Relaxed structures from a DFT study of Mo(CO)6 adsorbed on TiN(111), with a full layer of NH in the places of the next N

They can include metastable forms and reference structures, such as a clean host or a free molecule. Learned potentials proposed many of the starting structures, and made any amorphous part.

A slab (C6H12MoN48O18Ti48), relaxed in r2SCAN+rVV10 with the first 48 atoms held:
133
Lattice="10.3475 0 0 -5.1737 8.9612 0 0 0 32.5" pbc="T T F"
O 1.725 0 6
O 6.898 0 6
O -0.862 1.494 6
O 4.312 1.494 6
O 1.725 2.987 6
O 6.898 2.987 6
O -0.862 4.481 6
O 4.312 4.481 6
O -3.449 5.974 6
O 1.725 5.974 6
O -0.862 7.468 6
O 4.312 7.468 6
Ti 3.449 0 6.95
Ti 8.623 0 6.95
Ti 0.862 1.494 6.95
Ti 6.036 1.494 6.95
Ti -1.725 2.987 6.95
Ti 3.449 2.987 6.95
Ti 0.862 4.481 6.95
Ti 6.036 4.481 6.95
Ti -1.725 5.974 6.95
Ti 3.449 5.974 6.95
Ti -4.312 7.468 6.95
Ti 0.862 7.468 6.95
N 0 0 8.17
N 5.174 0 8.17
N 2.587 1.494 8.17
N 7.761 1.494 8.17
N 0 2.987 8.17
N 5.174 2.987 8.17
N -2.587 4.481 8.17
N 2.587 4.481 8.17
N 0 5.974 8.17
N 5.174 5.974 8.17
N -2.587 7.468 8.17
N 2.587 7.468 8.17
Ti 1.725 0 9.389
Ti 6.898 0 9.389
Ti -0.862 1.494 9.389
Ti 4.312 1.494 9.389
Ti 1.725 2.987 9.389
Ti 6.898 2.987 9.389
Ti -0.862 4.481 9.389
Ti 4.312 4.481 9.389
Ti -3.449 5.974 9.389
Ti 1.725 5.974 9.389
Ti -0.862 7.468 9.389
Ti 4.312 7.468 9.389
N 3.449 0.001 10.611
N 8.623 0.001 10.61
N 0.863 1.494 10.611
N 6.036 1.494 10.611
N -1.724 2.987 10.61
N 3.449 2.987 10.611
N 0.863 4.481 10.611
N 6.036 4.481 10.611
N -1.724 5.975 10.611
N 3.45 5.974 10.611
N -4.311 7.469 10.611
N 0.862 7.468 10.611
Ti 0 0.001 11.835
Ti 5.174 0.001 11.834
Ti 2.588 1.494 11.838
Ti 7.762 1.494 11.832
Ti 0 2.988 11.835
Ti 5.174 2.989 11.834
Ti -2.586 4.481 11.831
Ti 2.588 4.481 11.835
Ti 0 5.976 11.833
Ti 5.174 5.974 11.833
Ti -2.586 7.469 11.835
Ti 2.587 7.469 11.832
N 6.899 0 13.05
N 6.899 2.988 13.05
N -0.863 4.481 13.05
N -3.449 5.974 13.05
N 4.311 7.468 13.05
N 1.725 0.001 13.054
N -0.862 1.494 13.053
N 4.31 1.494 13.054
N 1.725 2.986 13.054
N 4.312 4.481 13.053
N 1.725 5.975 13.05
N -0.862 7.468 13.053
Ti 8.621 0.003 14.285
Ti 0.862 1.495 14.293
Ti 6.035 1.494 14.28
Ti 3.451 2.99 14.293
Ti 8.621 2.987 14.285
Ti 0.864 4.48 14.282
Ti 6.036 4.485 14.285
Ti -1.722 5.973 14.285
Ti 3.452 5.978 14.285
Ti -4.31 7.471 14.281
Ti 0.863 7.465 14.286
Ti -1.723 8.96 14.294
N 5.176 -0.001 15.353
N 10.345 0 15.352
N 2.587 1.494 15.365
N 7.757 1.494 15.355
N -0.002 2.988 15.352
N 5.176 2.99 15.352
N -2.587 4.481 15.357
N 2.588 4.483 15.352
N 0.002 5.972 15.355
N 5.176 5.978 15.355
N -2.586 7.466 15.353
N 2.587 7.468 15.357
H 5.206 0.008 16.366
H 2.587 1.495 16.38
H 7.738 1.495 16.37
H -0.013 3.018 16.365
H 5.209 2.98 16.365
H -2.587 4.481 16.371
H 2.567 4.508 16.365
H 0.01 5.956 16.37
H 5.186 5.994 16.37
H -2.608 7.444 16.366
H 2.587 7.469 16.371
H 5.164 8.931 16.365
O 5.273 1.53 18.324
O 1.23 3.856 18.328
O -3.946 8.152 18.324
C 1.723 0.042 18.909
C 4.287 1.525 18.907
C 1.723 3.001 18.909
Mo 2.579 1.522 20.043
C 3.424 0.08 21.242
C 0.905 1.528 21.238
C 3.415 2.981 21.226
O -0.023 1.536 21.902
O 3.879 3.796 21.878
O -1.279 8.244 21.91

A slab (C6H12MoN48O18Ti48), relaxed in r2SCAN+rVV10 with the first 48 atoms held:
133
Lattice="10.3475 0 0 -5.1737 8.9612 0 0 0 32.5" pbc="T T F"
O 1.725 0 6
O 6.898 0 6
O -0.862 1.494 6
O 4.312 1.494 6
O 1.725 2.987 6
O 6.898 2.987 6
O -0.862 4.481 6
O 4.312 4.481 6
O -3.449 5.974 6
O 1.725 5.974 6
O -0.862 7.468 6
O 4.312 7.468 6
Ti 3.449 0 6.95
Ti 8.623 0 6.95
Ti 0.862 1.494 6.95
Ti 6.036 1.494 6.95
Ti -1.725 2.987 6.95
Ti 3.449 2.987 6.95
Ti 0.862 4.481 6.95
Ti 6.036 4.481 6.95
Ti -1.725 5.974 6.95
Ti 3.449 5.974 6.95
Ti -4.312 7.468 6.95
Ti 0.862 7.468 6.95
N 0 0 8.17
N 5.174 0 8.17
N 2.587 1.494 8.17
N 7.761 1.494 8.17
N 0 2.987 8.17
N 5.174 2.987 8.17
N -2.587 4.481 8.17
N 2.587 4.481 8.17
N 0 5.974 8.17
N 5.174 5.974 8.17
N -2.587 7.468 8.17
N 2.587 7.468 8.17
Ti 1.725 0 9.389
Ti 6.898 0 9.389
Ti -0.862 1.494 9.389
Ti 4.312 1.494 9.389
Ti 1.725 2.987 9.389
Ti 6.898 2.987 9.389
Ti -0.862 4.481 9.389
Ti 4.312 4.481 9.389
Ti -3.449 5.974 9.389
Ti 1.725 5.974 9.389
Ti -0.862 7.468 9.389
Ti 4.312 7.468 9.389
N 3.45 0 10.61
N 8.623 0.001 10.61
N 0.862 1.494 10.611
N 6.036 1.494 10.611
N -1.725 2.988 10.611
N 3.45 2.988 10.611
N 0.862 4.481 10.611
N 6.037 4.481 10.612
N -1.725 5.974 10.612
N 3.45 5.974 10.611
N -4.311 7.468 10.611
N 0.862 7.468 10.611
Ti 0.001 0.001 11.833
Ti 5.174 0.001 11.832
Ti 2.588 1.494 11.831
Ti 7.761 1.495 11.834
Ti 0 2.989 11.835
Ti 5.175 2.988 11.835
Ti -2.586 4.481 11.837
Ti 2.587 4.481 11.833
Ti 0.001 5.975 11.835
Ti 5.175 5.975 11.835
Ti -2.587 7.468 11.835
Ti 2.587 7.469 11.831
N 1.724 0 13.051
N 6.898 0 13.051
N -0.862 1.494 13.05
N 4.312 1.493 13.051
N 1.725 2.988 13.051
N 6.898 2.987 13.054
N -0.862 4.481 13.054
N 4.312 4.481 13.05
N -3.449 5.975 13.054
N 1.725 5.974 13.051
N -0.862 7.468 13.05
N 4.312 7.468 13.051
Ti 3.451 0.002 14.283
Ti 8.625 0 14.283
Ti 0.864 1.493 14.283
Ti 6.037 1.495 14.289
Ti -1.724 2.988 14.289
Ti 3.449 2.989 14.283
Ti 0.862 4.482 14.29
Ti 6.036 4.482 14.29
Ti -1.724 5.975 14.289
Ti 3.448 5.975 14.283
Ti -4.31 7.468 14.29
Ti 0.863 7.47 14.283
N 0 0.002 15.356
N 5.173 -0.001 15.356
N 2.587 1.494 15.354
N 7.761 1.492 15.353
N 0.002 2.987 15.353
N 5.173 2.987 15.353
N -2.587 4.481 15.363
N 2.589 4.481 15.356
N 0.002 5.975 15.353
N 5.173 5.976 15.353
N -2.587 7.47 15.353
N 2.587 7.468 15.354
H -0.01 0.018 16.37
H 2.587 1.493 16.368
H 7.778 1.473 16.366
H 0.01 2.96 16.366
H 5.148 2.991 16.367
H -2.587 4.481 16.38
H 2.608 4.482 16.37
H 0.009 6.001 16.366
H 5.146 5.969 16.366
H -2.567 7.489 16.366
H 2.588 7.469 16.368
H -0.009 8.945 16.37
O 9.115 2.131 18.317
O 5.062 4.496 18.331
O -1.242 6.818 18.328
C 8.62 2.988 18.893
C 6.052 4.483 18.905
C -1.73 5.956 18.903
Mo -2.58 4.468 20.031
C 6.928 3.011 21.215
C -0.896 4.465 21.212
C -3.409 5.918 21.23
O 6.459 2.199 21.867
O 0.042 4.466 21.862
O -3.869 6.728 21.892

A slab (C6H12MoN48O18Ti48), relaxed in r2SCAN+rVV10 with the first 48 atoms held:
133
Lattice="10.3475 0 0 -5.1737 8.9612 0 0 0 32.5" pbc="T T F"
O 1.725 0 6
O 6.898 0 6
O -0.862 1.494 6
O 4.312 1.494 6
O 1.725 2.987 6
O 6.898 2.987 6
O -0.862 4.481 6
O 4.312 4.481 6
O -3.449 5.974 6
O 1.725 5.974 6
O -0.862 7.468 6
O 4.312 7.468 6
Ti 3.449 0 6.95
Ti 8.623 0 6.95
Ti 0.862 1.494 6.95
Ti 6.036 1.494 6.95
Ti -1.725 2.987 6.95
Ti 3.449 2.987 6.95
Ti 0.862 4.481 6.95
Ti 6.036 4.481 6.95
Ti -1.725 5.974 6.95
Ti 3.449 5.974 6.95
Ti -4.312 7.468 6.95
Ti 0.862 7.468 6.95
N 0 0 8.17
N 5.174 0 8.17
N 2.587 1.494 8.17
N 7.761 1.494 8.17
N 0 2.987 8.17
N 5.174 2.987 8.17
N -2.587 4.481 8.17
N 2.587 4.481 8.17
N 0 5.974 8.17
N 5.174 5.974 8.17
N -2.587 7.468 8.17
N 2.587 7.468 8.17
Ti 1.725 0 9.389
Ti 6.898 0 9.389
Ti -0.862 1.494 9.389
Ti 4.312 1.494 9.389
Ti 1.725 2.987 9.389
Ti 6.898 2.987 9.389
Ti -0.862 4.481 9.389
Ti 4.312 4.481 9.389
Ti -3.449 5.974 9.389
Ti 1.725 5.974 9.389
Ti -0.862 7.468 9.389
Ti 4.312 7.468 9.389
N 3.449 0 10.611
N 8.623 0 10.611
N 0.863 1.494 10.611
N 6.036 1.495 10.61
N -1.725 2.988 10.611
N 3.45 2.988 10.611
N 0.863 4.481 10.61
N 6.036 4.482 10.612
N -1.725 5.975 10.611
N 3.45 5.975 10.612
N -4.311 7.468 10.611
N 0.863 7.468 10.611
Ti 0 0.001 11.835
Ti 5.174 0.002 11.831
Ti 2.587 1.494 11.833
Ti 7.761 1.495 11.833
Ti 0.001 2.988 11.831
Ti 5.174 2.988 11.835
Ti -2.587 4.482 11.835
Ti 2.588 4.481 11.835
Ti 0.001 5.975 11.832
Ti 5.174 5.975 11.837
Ti -2.587 7.468 11.835
Ti 2.588 7.469 11.835
N 1.724 0 13.051
N 6.899 0.001 13.051
N -0.863 1.494 13.05
N 4.311 1.494 13.051
N 1.725 2.987 13.051
N 6.898 2.988 13.051
N -0.862 4.481 13.05
N 4.311 4.48 13.055
N -3.449 5.974 13.054
N 1.725 5.974 13.05
N -0.862 7.467 13.05
N 4.311 7.468 13.054
Ti 3.45 0.003 14.283
Ti 8.624 0.001 14.29
Ti 0.864 1.496 14.283
Ti 6.038 1.494 14.283
Ti -1.724 2.987 14.283
Ti 3.45 2.989 14.29
Ti 0.862 4.482 14.283
Ti 6.037 4.482 14.29
Ti -1.725 5.975 14.289
Ti 3.45 5.976 14.29
Ti -4.311 7.469 14.29
Ti 0.861 7.468 14.282
N 0 0.003 15.353
N 5.174 0 15.354
N 2.587 1.493 15.356
N 7.76 1.496 15.356
N 0 2.988 15.354
N 5.174 2.986 15.354
N -2.585 4.48 15.353
N 2.586 4.48 15.353
N 0.002 5.975 15.356
N 5.174 5.975 15.364
N -2.584 7.469 15.352
N 2.586 7.47 15.352
H 0.016 0.02 16.366
H 5.175 0 16.368
H 2.577 1.474 16.371
H 7.753 1.514 16.371
H 0.001 2.989 16.368
H 5.193 2.967 16.367
H 2.558 4.487 16.366
H 7.772 4.455 16.366
H 0.019 5.977 16.37
H 5.173 5.975 16.38
H -2.575 7.494 16.365
H 2.557 7.466 16.365
O 6.557 3.665 18.315
O 2.513 5.999 18.322
O -3.788 8.332 18.305
C 6.065 4.519 18.899
C 3.5 5.999 18.902
C -4.28 7.478 18.888
Mo 5.214 6.004 20.031
C 4.38 4.564 21.24
C -3.455 6.019 21.219
C 4.387 7.473 21.21
O 3.917 3.766 21.912
O -2.523 6.033 21.879
O 3.933 8.295 21.86

A slab (C6H12MoN48O18Ti48), relaxed in r2SCAN+rVV10 with the first 48 atoms held:
133
Lattice="10.3475 0 0 -5.1737 8.9612 0 0 0 32.5" pbc="T T F"
O 1.725 0 6
O 6.898 0 6
O -0.862 1.494 6
O 4.312 1.494 6
O 1.725 2.987 6
O 6.898 2.987 6
O -0.862 4.481 6
O 4.312 4.481 6
O -3.449 5.974 6
O 1.725 5.974 6
O -0.862 7.468 6
O 4.312 7.468 6
Ti 3.449 0 6.95
Ti 8.623 0 6.95
Ti 0.862 1.494 6.95
Ti 6.036 1.494 6.95
Ti -1.725 2.987 6.95
Ti 3.449 2.987 6.95
Ti 0.862 4.481 6.95
Ti 6.036 4.481 6.95
Ti -1.725 5.974 6.95
Ti 3.449 5.974 6.95
Ti -4.312 7.468 6.95
Ti 0.862 7.468 6.95
N 0 0 8.17
N 5.174 0 8.17
N 2.587 1.494 8.17
N 7.761 1.494 8.17
N 0 2.987 8.17
N 5.174 2.987 8.17
N -2.587 4.481 8.17
N 2.587 4.481 8.17
N 0 5.974 8.17
N 5.174 5.974 8.17
N -2.587 7.468 8.17
N 2.587 7.468 8.17
Ti 1.725 0 9.389
Ti 6.898 0 9.389
Ti -0.862 1.494 9.389
Ti 4.312 1.494 9.389
Ti 1.725 2.987 9.389
Ti 6.898 2.987 9.389
Ti -0.862 4.481 9.389
Ti 4.312 4.481 9.389
Ti -3.449 5.974 9.389
Ti 1.725 5.974 9.389
Ti -0.862 7.468 9.389
Ti 4.312 7.468 9.389
N 3.449 0 10.611
N 8.624 0 10.61
N 0.863 1.494 10.611
N 6.036 1.494 10.61
N -1.724 2.988 10.61
N 3.45 2.987 10.611
N 0.862 4.481 10.61
N 6.037 4.481 10.611
N -1.724 5.975 10.612
N 3.45 5.975 10.611
N -4.31 7.468 10.611
N 0.862 7.468 10.611
Ti 0 0 11.834
Ti 5.174 0.001 11.834
Ti 2.588 1.494 11.835
Ti 7.761 1.494 11.831
Ti 0 2.989 11.833
Ti 5.174 2.988 11.832
Ti -2.586 4.481 11.834
Ti 2.587 4.481 11.832
Ti 0 5.975 11.835
Ti 5.175 5.975 11.835
Ti -2.586 7.469 11.837
Ti 2.588 7.469 11.833
N 6.899 0.001 13.05
N -0.863 1.494 13.05
N 6.899 2.987 13.05
N 4.311 4.481 13.05
N 4.312 1.494 13.053
N 1.725 2.988 13.05
N -0.862 4.481 13.053
N -3.448 5.975 13.053
N 1.725 5.974 13.05
N -0.864 7.468 13.054
N 4.312 7.468 13.053
N -3.448 8.96 13.054
Ti 3.451 0.002 14.293
Ti 8.621 0.001 14.286
Ti 0.865 1.493 14.28
Ti 6.037 1.497 14.284
Ti -1.722 2.987 14.285
Ti 3.453 2.99 14.286
Ti 0.863 4.479 14.287
Ti 6.037 4.483 14.281
Ti -1.724 5.973 14.292
Ti 3.447 5.977 14.286
Ti -4.313 7.47 14.293
Ti 0.861 7.468 14.281
N -0.002 0.001 15.352
N 5.176 0.002 15.352
N 2.588 1.496 15.352
N 7.761 1.494 15.357
N 0.002 2.985 15.355
N 5.176 2.991 15.355
N -2.586 4.479 15.352
N 2.587 4.481 15.357
N 0.002 5.973 15.352
N 5.172 5.974 15.352
N -2.586 7.468 15.365
N 2.584 7.468 15.355
H -0.01 0.033 16.365
H 2.566 1.518 16.365
H 7.76 1.495 16.371
H 0.01 2.966 16.37
H 5.187 3.005 16.37
H 2.589 4.481 16.371
H 7.739 4.456 16.365
H 5.164 5.944 16.365
H 0.031 5.982 16.365
H -2.587 7.467 16.38
H 2.564 7.47 16.37
H 0.034 8.956 16.365
O 1.238 0.841 18.329
O 6.41 5.132 18.326
O 0.111 7.472 18.321
C -3.442 5.986 18.906
C -0.876 7.469 18.902
C -3.441 8.947 18.908
Mo -2.583 7.465 20.039
C -1.735 6.011 21.221
C -4.259 7.467 21.232
C -1.74 8.919 21.225
O 3.904 0.765 21.881
O -1.261 5.203 21.873
O 5.154 7.47 21.89

A slab (C6H12MoN48O18Ti48), relaxed in r2SCAN+rVV10 with the first 48 atoms held:
133
Lattice="10.3475 0 0 -5.1737 8.9612 0 0 0 32.5" pbc="T T F"
O 1.725 0 6
O 6.898 0 6
O -0.862 1.494 6
O 4.312 1.494 6
O 1.725 2.987 6
O 6.898 2.987 6
O -0.862 4.481 6
O 4.312 4.481 6
O -3.449 5.974 6
O 1.725 5.974 6
O -0.862 7.468 6
O 4.312 7.468 6
Ti 3.449 0 6.95
Ti 8.623 0 6.95
Ti 0.862 1.494 6.95
Ti 6.036 1.494 6.95
Ti -1.725 2.987 6.95
Ti 3.449 2.987 6.95
Ti 0.862 4.481 6.95
Ti 6.036 4.481 6.95
Ti -1.725 5.974 6.95
Ti 3.449 5.974 6.95
Ti -4.312 7.468 6.95
Ti 0.862 7.468 6.95
N 0 0 8.17
N 5.174 0 8.17
N 2.587 1.494 8.17
N 7.761 1.494 8.17
N 0 2.987 8.17
N 5.174 2.987 8.17
N -2.587 4.481 8.17
N 2.587 4.481 8.17
N 0 5.974 8.17
N 5.174 5.974 8.17
N -2.587 7.468 8.17
N 2.587 7.468 8.17
Ti 1.725 0 9.389
Ti 6.898 0 9.389
Ti -0.862 1.494 9.389
Ti 4.312 1.494 9.389
Ti 1.725 2.987 9.389
Ti 6.898 2.987 9.389
Ti -0.862 4.481 9.389
Ti 4.312 4.481 9.389
Ti -3.449 5.974 9.389
Ti 1.725 5.974 9.389
Ti -0.862 7.468 9.389
Ti 4.312 7.468 9.389
N 3.45 0 10.61
N 8.623 0 10.611
N 0.863 1.494 10.611
N 6.037 1.494 10.611
N -1.724 2.988 10.611
N 3.449 2.988 10.611
N 0.863 4.481 10.611
N 6.037 4.481 10.611
N -1.724 5.975 10.61
N 3.45 5.975 10.611
N -4.311 7.468 10.611
N 0.863 7.468 10.611
Ti 0 0.001 11.835
Ti 5.174 0.002 11.834
Ti 2.588 1.493 11.834
Ti 7.761 1.494 11.834
Ti 0.001 2.988 11.834
Ti 5.175 2.989 11.834
Ti -2.586 4.482 11.832
Ti 2.587 4.481 11.834
Ti 0 5.975 11.833
Ti 5.175 5.974 11.834
Ti -2.585 7.468 11.833
Ti 2.588 7.469 11.834
N 1.725 0 13.051
N 6.899 0 13.052
N -0.862 1.493 13.052
N 4.311 1.493 13.052
N 1.725 2.988 13.052
N 6.898 2.987 13.051
N -0.862 4.482 13.051
N 4.312 4.48 13.052
N -3.448 5.974 13.051
N 1.725 5.974 13.051
N -0.863 7.468 13.051
N 4.312 7.468 13.052
Ti 3.449 0 14.288
Ti 8.624 0.002 14.291
Ti 0.863 1.498 14.286
Ti 6.035 1.492 14.286
Ti -1.724 2.989 14.283
Ti 3.45 2.988 14.285
Ti 0.864 4.484 14.288
Ti 6.038 4.48 14.287
Ti -1.725 5.975 14.289
Ti 3.453 5.975 14.287
Ti -4.311 7.469 14.283
Ti 0.862 7.468 14.283
N 0 0.003 15.355
N 5.173 0.001 15.352
N 2.586 1.494 15.356
N 7.76 1.493 15.356
N 0.002 2.989 15.35
N 5.175 2.987 15.356
N -2.586 4.48 15.357
N 2.588 4.482 15.356
N 0.001 5.975 15.357
N 5.175 5.973 15.351
N -2.587 7.468 15.357
N 2.589 7.467 15.354
H 0.019 0.003 16.368
H 2.589 1.493 16.371
H 7.752 1.511 16.369
H -0.019 3.007 16.364
H 5.176 2.988 16.371
H -2.572 4.471 16.372
H 2.585 4.48 16.371
H 0.001 5.993 16.371
H 5.201 5.982 16.365
H -2.604 7.459 16.371
H 2.575 7.452 16.367
H -0.003 8.936 16.365
O -1.281 2.67 18.364
O 5.61 7.306 18.352
O 0.999 7.996 18.362
C 4.837 7.91 18.943
C 8.93 1.699 18.956
C 1.912 8.356 18.952
Mo 8.679 0.008 20.09
C -0.1 0.604 21.28
C 7.38 1.055 21.293
C 3.248 7.303 21.268
O 0.773 0.931 21.94
O 3.104 6.375 21.917
O 6.66 1.637 21.961

A slab (C6H12MoN48O18Ti48), relaxed in r2SCAN+rVV10 with the first 48 atoms held:
133
Lattice="10.3475 0 0 -5.1737 8.9612 0 0 0 32.5" pbc="T T F"
O 1.725 0 6
O 6.898 0 6
O -0.862 1.494 6
O 4.312 1.494 6
O 1.725 2.987 6
O 6.898 2.987 6
O -0.862 4.481 6
O 4.312 4.481 6
O -3.449 5.974 6
O 1.725 5.974 6
O -0.862 7.468 6
O 4.312 7.468 6
Ti 3.449 0 6.95
Ti 8.623 0 6.95
Ti 0.862 1.494 6.95
Ti 6.036 1.494 6.95
Ti -1.725 2.987 6.95
Ti 3.449 2.987 6.95
Ti 0.862 4.481 6.95
Ti 6.036 4.481 6.95
Ti -1.725 5.974 6.95
Ti 3.449 5.974 6.95
Ti -4.312 7.468 6.95
Ti 0.862 7.468 6.95
N 0 0 8.17
N 5.174 0 8.17
N 2.587 1.494 8.17
N 7.761 1.494 8.17
N 0 2.987 8.17
N 5.174 2.987 8.17
N -2.587 4.481 8.17
N 2.587 4.481 8.17
N 0 5.974 8.17
N 5.174 5.974 8.17
N -2.587 7.468 8.17
N 2.587 7.468 8.17
Ti 1.725 0 9.389
Ti 6.898 0 9.389
Ti -0.862 1.494 9.389
Ti 4.312 1.494 9.389
Ti 1.725 2.987 9.389
Ti 6.898 2.987 9.389
Ti -0.862 4.481 9.389
Ti 4.312 4.481 9.389
Ti -3.449 5.974 9.389
Ti 1.725 5.974 9.389
Ti -0.862 7.468 9.389
Ti 4.312 7.468 9.389
N 3.45 0.001 10.611
N 8.623 0.001 10.611
N 0.863 1.494 10.611
N 6.036 1.494 10.611
N -1.724 2.987 10.611
N 3.45 2.988 10.611
N 0.863 4.481 10.611
N 6.036 4.481 10.611
N -1.724 5.974 10.611
N 3.45 5.975 10.611
N -4.311 7.468 10.611
N 0.863 7.468 10.611
Ti 0.001 0.001 11.834
Ti 5.175 0.002 11.833
Ti 2.587 1.494 11.834
Ti 7.761 1.494 11.833
Ti 0 2.988 11.834
Ti 5.175 2.987 11.833
Ti -2.586 4.481 11.834
Ti 2.587 4.481 11.834
Ti 0.001 5.975 11.834
Ti 5.175 5.975 11.834
Ti -2.587 7.469 11.834
Ti 2.587 7.469 11.834
N 1.725 0 13.052
N 6.898 0.001 13.051
N -0.862 1.494 13.051
N 4.313 1.494 13.051
N 1.725 2.988 13.052
N 6.898 2.986 13.051
N -0.862 4.48 13.052
N 4.311 4.481 13.051
N -3.449 5.974 13.051
N 1.724 5.974 13.052
N -0.862 7.468 13.051
N 4.312 7.468 13.052
Ti 3.451 0 14.284
Ti 8.624 0.003 14.284
Ti 0.867 1.496 14.286
Ti 6.037 1.494 14.288
Ti -1.724 2.987 14.287
Ti 3.451 2.989 14.286
Ti 0.863 4.482 14.287
Ti 6.035 4.481 14.284
Ti -1.726 5.972 14.285
Ti 3.447 5.979 14.286
Ti -4.311 7.47 14.288
Ti 0.861 7.469 14.286
N 0.003 0.001 15.354
N 5.173 0 15.357
N 2.588 1.496 15.352
N 7.762 1.494 15.357
N 0.001 2.987 15.356
N 5.174 2.989 15.357
N -2.586 4.48 15.353
N 2.588 4.482 15.356
N -0.001 5.975 15.356
N 5.172 5.976 15.353
N -2.587 7.466 15.354
N 2.586 7.468 15.352
H -0.001 0.017 16.367
H 5.158 0.009 16.372
H 2.616 1.487 16.365
H 7.762 1.476 16.372
H -0.004 2.986 16.371
H 5.19 2.997 16.371
H 2.59 4.478 16.371
H 7.74 4.463 16.366
H -0.001 5.978 16.371
H 5.162 5.963 16.366
H -2.569 7.464 16.367
H 2.577 7.496 16.366
O 3.509 8.617 18.348
O 3.009 0.139 18.354
O 6.308 4.809 18.359
C 6.184 5.8 18.92
C 4.415 8.207 18.915
C -2.972 8.518 18.921
Mo 5.985 7.507 20.042
C 0.642 0.214 21.231
C 4.624 6.516 21.223
C -2.84 6.816 21.237
O 0.557 1.144 21.888
O 3.868 5.962 21.875
O -1.994 6.421 21.895
